Relaxed structures from a DFT study of these cases:
- (cyclopentadienyl)tris(dimethylamido)hafnium adsorbed on a full inhibitor layer of 2,2,6,6-tetramethyl-3,5-heptanedione (enol) (bound by Hthd → C11H19O2* + ½ H2; 1.9 per nm²) on bare Ru(0001)
- the reaction HfCp(NMe2)3 → C11H22HfN3* + H* (by C-H scission; HfCp(NMe2)3 = (cyclopentadienyl)tris(dimethylamido)hafnium) at a full inhibitor layer of 2,2,6,6-tetramethyl-3,5-heptanedione (enol) (bound by Hthd → C11H19O2* + ½ H2; 1.9 per nm²) on bare Ru(0001)
- the reaction [C11H19O2]* + HfCp(NMe2)3 → NMe2* + [C11H19O2]Hf(C5H5)(NMe2)2* (HfCp(NMe2)3 = (cyclopentadienyl)tris(dimethylamido)hafnium) at a full inhibitor layer of 2,2,6,6-tetramethyl-3,5-heptanedione (enol) (bound by Hthd → C11H19O2* + ½ H2; 1.9 per nm²) on bare Ru(0001)
- the reaction HfCp(NMe2)3 → Hf(C5H5)(NMe2)2* + NMe2* (HfCp(NMe2)3 = (cyclopentadienyl)tris(dimethylamido)hafnium) at a full inhibitor layer of 2,2,6,6-tetramethyl-3,5-heptanedione (enol) (bound by Hthd → C11H19O2* + ½ H2; 1.9 per nm²) on bare Ru(0001)
- (cyclopentadienyl)tris(dimethylamido)hafnium adsorbed on a full inhibitor layer of 2,2,6,6-tetramethyl-3,5-heptanedione (enol) (bound by Hthd → C11H19O2* + ½ H2; 1.9 per nm²), less one molecule per cell, on bare Ru(0001)
- the reaction HfCp(NMe2)3 → C11H22HfN3* + H* (by C-H scission; HfCp(NMe2)3 = (cyclopentadienyl)tris(dimethylamido)hafnium) at a full inhibitor layer of 2,2,6,6-tetramethyl-3,5-heptanedione (enol) (bound by Hthd → C11H19O2* + ½ H2; 1.9 per nm²), less one molecule per cell, on bare Ru(0001)

They can include metastable forms and reference structures, such as a clean host or a free molecule. Learned potentials proposed many of the starting structures, and made any amorphous part.

A slab (C33H61HfN3O4Ru100), relaxed in r2SCAN+rVV10 with the first 50 atoms held:
202
Lattice="13.485 0 0 -6.7425 11.6784 0 0 0 27.5" pbc="T T F"
Ru 0 1.557 6
Ru 2.697 1.557 6
Ru 5.394 1.557 6
Ru 8.091 1.557 6
Ru 10.788 1.557 6
Ru -1.349 3.893 6
Ru 1.348 3.893 6
Ru 4.045 3.893 6
Ru 6.742 3.893 6
Ru 9.439 3.893 6
Ru -2.697 6.229 6
Ru 0 6.229 6
Ru 2.697 6.229 6
Ru 5.394 6.229 6
Ru 8.091 6.229 6
Ru -4.046 8.564 6
Ru -1.349 8.564 6
Ru 1.348 8.564 6
Ru 4.045 8.564 6
Ru 6.742 8.564 6
Ru -5.394 10.9 6
Ru -2.697 10.9 6
Ru 0 10.9 6
Ru 2.697 10.9 6
Ru 5.394 10.9 6
Ru 1.348 0.779 8.126
Ru 4.045 0.779 8.126
Ru 6.742 0.779 8.126
Ru 9.439 0.779 8.126
Ru 12.136 0.779 8.126
Ru 0 3.114 8.126
Ru 2.697 3.114 8.126
Ru 5.394 3.114 8.126
Ru 8.091 3.114 8.126
Ru 10.788 3.114 8.126
Ru -1.349 5.45 8.126
Ru 1.348 5.45 8.126
Ru 4.045 5.45 8.126
Ru 6.742 5.45 8.126
Ru 9.439 5.45 8.126
Ru -2.697 7.786 8.126
Ru 0 7.786 8.126
Ru 2.697 7.786 8.126
Ru 5.394 7.786 8.126
Ru 8.091 7.786 8.126
Ru -4.046 10.121 8.126
Ru -1.349 10.121 8.126
Ru 1.348 10.121 8.126
Ru 4.045 10.121 8.126
Ru 6.742 10.121 8.126
Ru 2.69 1.562 10.238
Ru 5.398 1.558 10.231
Ru -1.351 3.891 10.245
Ru 4.029 3.895 10.204
Ru -2.707 6.232 10.246
Ru 0.006 6.233 10.246
Ru -1.35 8.566 10.247
Ru 1.35 8.555 10.234
Ru 6.74 8.562 10.241
Ru -0.004 10.887 10.241
Ru 10.781 1.549 10.253
Ru -0.01 1.557 10.25
Ru 8.09 1.556 10.26
Ru 1.337 3.905 10.256
Ru 6.728 3.884 10.259
Ru 9.428 3.892 10.256
Ru 2.688 6.231 10.254
Ru 5.39 6.226 10.254
Ru 8.093 6.228 10.261
Ru -4.046 8.561 10.253
Ru 4.046 8.57 10.264
Ru -5.395 10.899 10.255
Ru -2.691 10.916 10.258
Ru 2.697 10.902 10.261
Ru 5.392 10.901 10.272
Ru 9.451 0.745 12.28
Ru 1.371 0.826 12.272
Ru 0.042 3.099 12.27
Ru 2.687 3.12 12.271
Ru 8.05 3.08 12.325
Ru 10.771 3.118 12.307
Ru 4.061 5.439 12.29
Ru -1.371 5.455 12.293
Ru 6.743 5.48 12.292
Ru 9.41 5.451 12.285
Ru 5.398 7.735 12.282
Ru 8.1 7.74 12.287
Ru -2.725 7.789 12.276
Ru 2.72 7.79 12.286
Ru -4.032 10.114 12.303
Ru 1.39 10.107 12.276
Ru 6.758 10.089 12.307
Ru -1.312 10.186 12.302
Ru 6.826 0.717 12.429
Ru 4.02 0.809 12.366
Ru 12.165 0.791 12.355
Ru 5.369 3.151 12.365
Ru 1.359 5.45 12.447
Ru 0.003 7.791 12.417
Ru 4.068 10.125 12.41
O 7.185 2.079 14.068
O -0.962 11.289 14.115
H 9.94 2.855 14.233
H -4.533 10.45 14.187
C 4.659 0.364 14.385
O 12.746 0.783 14.364
C 4.777 1.809 14.358
C 5.968 2.668 14.365
C 0.323 5.103 14.434
C -1.024 5.727 14.397
C -0.808 7.206 14.385
H -2.968 9.472 14.425
O 6.684 9.826 14.42
C 1.339 6.153 14.536
C 0.635 7.467 14.5
C 11.543 0.383 14.619
H 11.73 2.999 14.604
C 4.456 10.625 14.597
H 7.474 5.023 14.695
H 3.927 2.303 14.807
H 0.472 4.09 14.791
H 4.961 5.328 14.831
H -1.561 7.893 14.762
H -1.868 5.269 14.909
H 4 7.388 14.887
H 1.066 8.371 14.91
C 5.523 9.71 14.906
C -3.698 10.151 14.878
H 8.758 0.624 14.999
C 10.742 2.744 15.003
H 2.314 6.026 14.991
H 2.061 1.103 15.054
H 6.59 7.174 15.067
H 3.523 10.409 15.101
C -3.027 11.401 15.431
C 10.758 1.323 15.557
C 6.056 3.615 15.585
H 8.221 3.71 15.602
H 3.925 4.092 15.555
C 7.369 4.388 15.586
C 4.89 4.594 15.642
H -3.235 6.542 15.708
H -4.231 9.592 15.651
H 10.495 3.472 15.782
C 4.013 7.917 15.846
C 2.613 0.673 15.9
C 9.351 0.844 15.891
H 3.152 8.586 15.875
C 6.505 7.701 16.022
C 5.331 8.671 16.015
H 7.446 8.226 16.191
H 8.827 1.626 16.443
H -1.514 10.146 16.353
H 1.892 0.119 16.507
H 3.009 1.486 16.512
H 1.974 4.083 16.47
H 7.419 5.034 16.465
H 2.63 11.632 16.525
H 4.903 5.127 16.597
Hf -0.104 6.352 16.649
C -2.182 10.958 16.638
H -0.916 1.818 16.659
H 3.893 7.194 16.655
H 6.721 1.906 16.77
C -3.261 6.786 16.773
H 6.366 6.968 16.818
H 0.394 9.335 16.754
C 11.591 1.379 16.856
C 6.021 2.739 16.853
H -3.803 7.737 16.871
H 5.165 0.098 17.031
H 5.022 2.331 17.018
H 1.115 2.719 17.2
H 11.733 0.388 17.286
H 9.614 6.02 17.276
C 1.43 3.76 17.36
N -1.94 6.889 17.363
C 5.303 9.421 17.358
H 4.415 10.048 17.446
H -2.841 10.599 17.434
H 1.966 9.505 17.546
H 6.191 10.047 17.481
H 11.066 1.997 17.588
N 0.298 4.621 17.632
C 0.972 9.039 17.633
H 6.291 3.334 17.73
N 1.071 7.599 17.754
H 2.147 3.755 18.197
H 5.285 8.692 18.173
H 0.482 9.488 18.512
C -2.06 7.414 18.715
H -2.524 8.411 18.713
H -0.666 3.127 18.774
C -0.388 4.188 18.836
H 2.921 7.678 18.77
C 1.916 7.242 18.874
H -1.297 4.768 18.995
H 2.017 6.159 18.953
H -1.083 7.493 19.195
H -2.693 6.765 19.338
H 0.254 4.302 19.723
H 1.505 7.618 19.825

A slab (C22H38O4Ru100), relaxed in r2SCAN+rVV10 with the first 50 atoms held:
164
Lattice="13.485 0 0 -6.7425 11.6784 0 0 0 25" pbc="T T F"
Ru 0 1.557 6
Ru 2.697 1.557 6
Ru 5.394 1.557 6
Ru 8.091 1.557 6
Ru 10.788 1.557 6
Ru -1.349 3.893 6
Ru 1.348 3.893 6
Ru 4.045 3.893 6
Ru 6.742 3.893 6
Ru 9.439 3.893 6
Ru -2.697 6.229 6
Ru 0 6.229 6
Ru 2.697 6.229 6
Ru 5.394 6.229 6
Ru 8.091 6.229 6
Ru -4.046 8.564 6
Ru -1.349 8.564 6
Ru 1.348 8.564 6
Ru 4.045 8.564 6
Ru 6.742 8.564 6
Ru -5.394 10.9 6
Ru -2.697 10.9 6
Ru 0 10.9 6
Ru 2.697 10.9 6
Ru 5.394 10.9 6
Ru 1.348 0.779 8.126
Ru 4.045 0.779 8.126
Ru 6.742 0.779 8.126
Ru 9.439 0.779 8.126
Ru 12.136 0.779 8.126
Ru 0 3.114 8.126
Ru 2.697 3.114 8.126
Ru 5.394 3.114 8.126
Ru 8.091 3.114 8.126
Ru 10.788 3.114 8.126
Ru -1.349 5.45 8.126
Ru 1.348 5.45 8.126
Ru 4.045 5.45 8.126
Ru 6.742 5.45 8.126
Ru 9.439 5.45 8.126
Ru -2.697 7.786 8.126
Ru 0 7.786 8.126
Ru 2.697 7.786 8.126
Ru 5.394 7.786 8.126
Ru 8.091 7.786 8.126
Ru -4.046 10.121 8.126
Ru -1.349 10.121 8.126
Ru 1.348 10.121 8.126
Ru 4.045 10.121 8.126
Ru 6.742 10.121 8.126
Ru -0.011 1.563 10.241
Ru 2.685 1.564 10.236
Ru 5.397 1.555 10.228
Ru 4.03 3.896 10.217
Ru -4.043 8.56 10.246
Ru -1.349 8.564 10.248
Ru 1.353 8.56 10.247
Ru 4.048 8.572 10.25
Ru 6.741 8.565 10.244
Ru 8.091 1.557 10.258
Ru 10.783 1.556 10.251
Ru -1.351 3.897 10.252
Ru 1.333 3.907 10.258
Ru 6.729 3.887 10.256
Ru 9.432 3.896 10.266
Ru -2.7 6.23 10.255
Ru -0.001 6.232 10.253
Ru 2.696 6.24 10.261
Ru 5.391 6.229 10.254
Ru 8.097 6.232 10.262
Ru -5.396 10.899 10.261
Ru -2.692 10.912 10.256
Ru -0.005 10.89 10.252
Ru 2.695 10.902 10.259
Ru 5.392 10.902 10.269
Ru 1.367 0.824 12.275
Ru 9.445 0.752 12.282
Ru 12.171 0.799 12.336
Ru 0.035 3.149 12.286
Ru 2.655 3.141 12.277
Ru 5.368 3.147 12.339
Ru 8.041 3.076 12.32
Ru 10.785 3.139 12.32
Ru -1.339 5.471 12.299
Ru 1.344 5.476 12.305
Ru 4.036 5.452 12.299
Ru 6.744 5.481 12.293
Ru 9.442 5.467 12.294
Ru 5.397 7.743 12.283
Ru 8.099 7.746 12.288
Ru -2.687 7.754 12.292
Ru 0.01 7.777 12.302
Ru 2.69 7.781 12.308
Ru -4.029 10.108 12.307
Ru 1.383 10.087 12.29
Ru 6.749 10.091 12.316
Ru -1.301 10.156 12.312
Ru 6.818 0.721 12.438
Ru 4.012 0.805 12.357
Ru 4.062 10.134 12.406
O 7.14 2.103 14.069
O -0.961 11.322 14.089
H 9.993 2.912 14.215
H -4.472 10.312 14.212
O 12.741 0.799 14.349
C 4.648 0.368 14.38
C 4.737 1.813 14.358
C 5.917 2.685 14.357
O 6.599 9.821 14.42
H -2.847 9.42 14.458
C 11.541 0.437 14.644
H -1.7 3.094 14.612
H 7.332 5.115 14.606
C 4.394 10.701 14.584
H 3.877 2.295 14.803
H 4.803 5.309 14.766
H 3.768 7.418 14.911
C 5.421 9.733 14.882
C -3.609 10.074 14.895
H 8.773 0.766 15.045
H 2.011 0.975 15.013
C 10.794 2.823 14.993
H 6.366 7.15 15.055
H 3.449 10.506 15.073
C -3.009 11.372 15.428
C 5.99 3.665 15.548
H 8.153 3.822 15.477
C 7.28 4.473 15.5
C 10.797 1.412 15.575
H 3.832 4.079 15.586
C 4.789 4.604 15.607
H 10.523 3.571 15.743
H -4.106 9.502 15.684
C 3.817 7.999 15.837
H 2.979 8.698 15.836
C 2.578 0.593 15.871
C 9.384 0.968 15.931
C 6.306 7.691 16.003
C 5.168 8.702 15.985
H 7.268 8.178 16.165
H 7.352 5.126 16.371
H -1.368 10.283 16.353
H 1.883 0.012 16.482
H 2.917 1.441 16.469
H 8.888 1.765 16.488
H 4.823 5.184 16.532
H 9.385 0.077 16.563
H -0.837 1.861 16.638
C -2.133 11.004 16.64
H 3.674 7.314 16.677
H 6.733 2.006 16.758
C 6.008 2.817 16.835
H 6.139 6.972 16.806
C 11.654 1.469 16.859
H 5.105 0.205 17.049
H 5.025 2.383 17.026
H 11.76 0.485 17.313
C 5.176 9.472 17.32
H 4.314 10.137 17.4
H 6.089 10.06 17.433
H -2.755 10.564 17.423
H 11.166 2.126 17.583
H 6.272 3.44 17.694
H 5.128 8.755 18.143

A slab (C22H38O4Ru100), relaxed in r2SCAN+rVV10 with the first 50 atoms held:
164
Lattice="13.485 0 0 -6.7425 11.6784 0 0 0 25" pbc="T T F"
Ru 0 1.557 6
Ru 2.697 1.557 6
Ru 5.394 1.557 6
Ru 8.091 1.557 6
Ru 10.788 1.557 6
Ru -1.349 3.893 6
Ru 1.348 3.893 6
Ru 4.045 3.893 6
Ru 6.742 3.893 6
Ru 9.439 3.893 6
Ru -2.697 6.229 6
Ru 0 6.229 6
Ru 2.697 6.229 6
Ru 5.394 6.229 6
Ru 8.091 6.229 6
Ru -4.046 8.564 6
Ru -1.349 8.564 6
Ru 1.348 8.564 6
Ru 4.045 8.564 6
Ru 6.742 8.564 6
Ru -5.394 10.9 6
Ru -2.697 10.9 6
Ru 0 10.9 6
Ru 2.697 10.9 6
Ru 5.394 10.9 6
Ru 1.348 0.779 8.126
Ru 4.045 0.779 8.126
Ru 6.742 0.779 8.126
Ru 9.439 0.779 8.126
Ru 12.136 0.779 8.126
Ru 0 3.114 8.126
Ru 2.697 3.114 8.126
Ru 5.394 3.114 8.126
Ru 8.091 3.114 8.126
Ru 10.788 3.114 8.126
Ru -1.349 5.45 8.126
Ru 1.348 5.45 8.126
Ru 4.045 5.45 8.126
Ru 6.742 5.45 8.126
Ru 9.439 5.45 8.126
Ru -2.697 7.786 8.126
Ru 0 7.786 8.126
Ru 2.697 7.786 8.126
Ru 5.394 7.786 8.126
Ru 8.091 7.786 8.126
Ru -4.046 10.121 8.126
Ru -1.349 10.121 8.126
Ru 1.348 10.121 8.126
Ru 4.045 10.121 8.126
Ru 6.742 10.121 8.126
Ru 2.683 1.565 10.233
Ru 5.395 1.556 10.226
Ru 4.03 3.897 10.217
Ru -4.045 8.559 10.248
Ru -1.349 8.563 10.249
Ru 1.352 8.563 10.246
Ru 6.743 8.567 10.247
Ru -0.004 10.89 10.25
Ru -0.009 1.56 10.26
Ru 8.089 1.559 10.25
Ru 10.791 1.557 10.255
Ru -1.352 3.897 10.25
Ru 1.333 3.906 10.26
Ru 6.73 3.89 10.251
Ru 9.436 3.894 10.259
Ru -2.699 6.231 10.261
Ru -0.001 6.232 10.253
Ru 2.695 6.239 10.262
Ru 5.391 6.231 10.258
Ru 8.096 6.235 10.258
Ru 4.05 8.572 10.26
Ru -5.393 10.904 10.26
Ru -2.692 10.914 10.257
Ru 2.694 10.903 10.252
Ru 5.391 10.897 10.268
Ru 1.371 0.821 12.286
Ru 9.442 0.764 12.276
Ru 12.154 0.803 12.327
Ru 0.011 3.145 12.298
Ru 2.653 3.141 12.28
Ru 5.371 3.143 12.326
Ru 8.06 3.066 12.308
Ru 10.79 3.142 12.297
Ru -1.349 5.457 12.307
Ru 1.343 5.471 12.307
Ru 4.033 5.46 12.302
Ru 6.747 5.476 12.296
Ru 9.455 5.455 12.296
Ru 5.391 7.74 12.289
Ru -2.688 7.758 12.294
Ru 0.01 7.778 12.303
Ru 2.693 7.775 12.31
Ru 8.103 7.755 12.29
Ru -4.027 10.108 12.306
Ru 1.381 10.081 12.288
Ru 6.757 10.119 12.319
Ru -1.3 10.156 12.31
Ru 6.809 0.73 12.424
Ru 4.009 0.806 12.361
Ru 4.059 10.119 12.407
O 7.147 2.1 14.061
O -0.943 11.338 14.08
C 5.93 2.696 14.343
H -4.396 10.268 14.253
C 4.668 0.384 14.381
O 12.116 0.775 14.436
C 4.752 1.83 14.362
O 6.739 9.996 14.439
H 9.596 2.379 14.531
H 7.178 5.292 14.489
H -2.755 9.431 14.502
C 4.39 10.278 14.64
H 4.672 5.242 14.726
H 8.299 0.021 14.839
C 11.143 0.053 14.809
H 3.891 2.313 14.804
C -3.53 10.067 14.938
H 2.021 0.937 15.03
C 5.667 9.698 15.014
H 8.158 3.959 15.1
H 6.15 7.001 15.113
H 3.546 9.817 15.132
C 7.284 4.566 15.317
C -2.962 11.388 15.447
C 10.041 2.188 15.517
H 11.022 2.665 15.546
C 6.033 3.719 15.494
H 7.622 7.911 15.452
C 4.801 4.613 15.618
H -4.001 9.493 15.741
C 8.784 0.013 15.817
C 10.151 0.692 15.792
H 3.879 4.049 15.765
C 2.616 0.597 15.888
C 6.658 7.607 15.864
H 3.902 7.761 16.016
H 7.485 5.151 16.213
C 5.8 8.804 16.246
H 2.099 10.658 16.165
H 9.398 2.652 16.267
H 2.951 1.473 16.447
H -1.284 10.355 16.374
H 1.951 0.028 16.54
H 8.129 0.546 16.508
H 4.918 5.278 16.477
H 6.991 2.205 16.737
C -2.066 11.061 16.657
C 6.176 2.926 16.807
H 6.831 6.997 16.751
C 4.463 8.299 16.786
H 7.546 9.878 16.95
H 5.153 0.281 17.049
H 5.254 2.388 17.034
C 10.798 0.54 17.185
H 11.81 0.95 17.197
H 3.834 9.101 17.175
C 6.56 9.602 17.321
H -2.671 10.617 17.452
H 4.082 11.176 17.501
H 6.384 3.605 17.637
H 4.651 7.604 17.607
H 6.038 10.508 17.622
H 10.194 1.094 17.907
H 6.688 8.969 18.203

A slab (C33H61HfN3O4Ru100), relaxed in r2SCAN+rVV10 with the first 50 atoms held:
202
Lattice="13.485 0 0 -6.7425 11.6784 0 0 0 27.5" pbc="T T F"
Ru 0 1.557 6
Ru 2.697 1.557 6
Ru 5.394 1.557 6
Ru 8.091 1.557 6
Ru 10.788 1.557 6
Ru -1.349 3.893 6
Ru 1.348 3.893 6
Ru 4.045 3.893 6
Ru 6.742 3.893 6
Ru 9.439 3.893 6
Ru -2.697 6.229 6
Ru 0 6.229 6
Ru 2.697 6.229 6
Ru 5.394 6.229 6
Ru 8.091 6.229 6
Ru -4.046 8.564 6
Ru -1.349 8.564 6
Ru 1.348 8.564 6
Ru 4.045 8.564 6
Ru 6.742 8.564 6
Ru -5.394 10.9 6
Ru -2.697 10.9 6
Ru 0 10.9 6
Ru 2.697 10.9 6
Ru 5.394 10.9 6
Ru 1.348 0.779 8.126
Ru 4.045 0.779 8.126
Ru 6.742 0.779 8.126
Ru 9.439 0.779 8.126
Ru 12.136 0.779 8.126
Ru 0 3.114 8.126
Ru 2.697 3.114 8.126
Ru 5.394 3.114 8.126
Ru 8.091 3.114 8.126
Ru 10.788 3.114 8.126
Ru -1.349 5.45 8.126
Ru 1.348 5.45 8.126
Ru 4.045 5.45 8.126
Ru 6.742 5.45 8.126
Ru 9.439 5.45 8.126
Ru -2.697 7.786 8.126
Ru 0 7.786 8.126
Ru 2.697 7.786 8.126
Ru 5.394 7.786 8.126
Ru 8.091 7.786 8.126
Ru -4.046 10.121 8.126
Ru -1.349 10.121 8.126
Ru 1.348 10.121 8.126
Ru 4.045 10.121 8.126
Ru 6.742 10.121 8.126
Ru 2.691 1.57 10.23
Ru 5.399 1.559 10.223
Ru -1.36 3.899 10.248
Ru 4.036 3.898 10.208
Ru -0.014 6.222 10.239
Ru -4.049 8.56 10.245
Ru 1.358 8.571 10.242
Ru 6.744 8.567 10.245
Ru -0.001 10.89 10.243
Ru -0.008 1.554 10.263
Ru 8.085 1.555 10.256
Ru 10.793 1.552 10.254
Ru 1.334 3.907 10.26
Ru 6.727 3.886 10.252
Ru 9.433 3.894 10.263
Ru -2.701 6.219 10.259
Ru 2.703 6.236 10.259
Ru 5.394 6.23 10.264
Ru 8.093 6.235 10.253
Ru -1.35 8.564 10.253
Ru 4.052 8.576 10.274
Ru -5.392 10.902 10.254
Ru -2.694 10.913 10.251
Ru 2.696 10.906 10.256
Ru 5.394 10.896 10.271
Ru 1.374 0.821 12.291
Ru 4.019 0.795 12.321
Ru 9.448 0.762 12.275
Ru 12.159 0.798 12.333
Ru 0.023 3.099 12.28
Ru 2.675 3.13 12.263
Ru 8.053 3.06 12.303
Ru 10.795 3.124 12.306
Ru 1.362 5.461 12.316
Ru 4.065 5.454 12.292
Ru 6.747 5.473 12.302
Ru 9.441 5.456 12.309
Ru 5.398 7.738 12.291
Ru -2.729 7.799 12.277
Ru 0.014 7.797 12.305
Ru 2.736 7.791 12.304
Ru 8.107 7.759 12.288
Ru -4.023 10.091 12.282
Ru 1.389 10.109 12.284
Ru 6.771 10.105 12.318
Ru -1.328 10.178 12.311
Ru 6.814 0.723 12.42
Ru 5.363 3.143 12.361
Ru 4.065 10.123 12.422
Ru -1.338 5.457 12.469
H -2.687 4.687 13.424
C -0.147 6.151 14.034
O 7.165 2.061 14.081
O -1.053 11.322 14.135
C 4.571 0.424 14.344
H 1.636 0.137 14.424
O 12.193 0.732 14.446
C 4.75 1.872 14.35
H 9.57 2.295 14.391
C 5.967 2.671 14.381
H 6.994 5.389 14.45
H -3.868 9.722 14.377
O 6.777 9.925 14.446
C -0.041 7.538 14.54
C 1.059 5.491 14.573
H -0.856 8.249 14.631
C 4.436 10.244 14.646
H 1.196 4.42 14.664
C 11.184 0.025 14.773
H 3.911 2.396 14.79
H 1.614 11.533 14.837
H 8.144 4.107 14.897
H 4.498 4.996 14.857
H -2.757 7.231 15.104
C 5.713 9.686 15.055
H 3.588 9.801 15.149
H 2.218 1.606 15.249
C 7.257 4.644 15.226
C 2.188 0.518 15.302
H 9.569 5.929 15.263
C 1.85 6.457 15.294
H 6.037 6.996 15.323
C 1.196 7.681 15.27
H -2.347 9.552 15.285
C -3.317 10.047 15.285
C 10.027 2.16 15.38
H 10.994 2.667 15.381
C -3.171 11.554 15.399
C 6.108 3.698 15.524
H 7.57 7.845 15.504
C 10.178 0.687 15.729
H 1.523 8.598 15.739
C 4.828 4.493 15.775
H 2.785 6.231 15.785
C -3.263 6.6 15.838
C 2.088 11.651 15.816
C 6.625 7.615 16
H 9.374 2.646 16.105
H 0.053 3.177 16.117
H 4.011 3.865 16.141
H 7.517 5.222 16.112
H -3.908 9.659 16.118
H 1.579 0.247 16.17
H 3.917 7.918 16.247
C 5.854 8.879 16.349
H 2.189 10.666 16.28
H 8.145 0.549 16.439
H 5.016 5.255 16.536
H -3.911 7.246 16.453
Hf -0.314 6.135 16.634
H 7.415 2.408 16.687
N -2.323 5.873 16.657
C 4.144 0.172 16.798
C 6.48 2.949 16.817
H 6.831 7.048 16.912
H 7.669 9.909 16.932
H -1.544 11.568 16.855
H 4.049 1.232 17.034
H 1.606 2.956 16.951
C 4.52 8.47 16.969
C 10.847 0.639 17.12
H 11.842 1.087 17.085
H 5.711 2.237 17.106
C 0.551 3.241 17.09
H 9.733 4.406 17.183
H 3.936 9.318 17.328
C 6.681 9.708 17.343
H 4.182 11.3 17.499
H 6.608 3.666 17.633
C 10.467 5.075 17.65
H 6.21 10.661 17.584
H -3.148 11.29 17.56
H 0.096 2.474 17.735
N 0.425 4.557 17.684
H 10.234 1.213 17.82
H 4.709 7.814 17.823
N -0.185 7.611 18.027
H 1.921 7.541 18.078
H -2.313 4.468 18.221
H -2.237 7.983 18.246
H 1.24 9.176 18.19
H 6.799 9.138 18.268
H -1.216 9.431 18.337
H 9.915 5.717 18.356
C 1.09 8.124 18.484
C -1.28 8.365 18.603
H 2.059 4.308 19.008
C 0.988 4.569 19.018
H 0.877 5.552 19.474
H 1.165 8.082 19.581
H 0.487 3.834 19.666
H -1.271 8.306 19.701
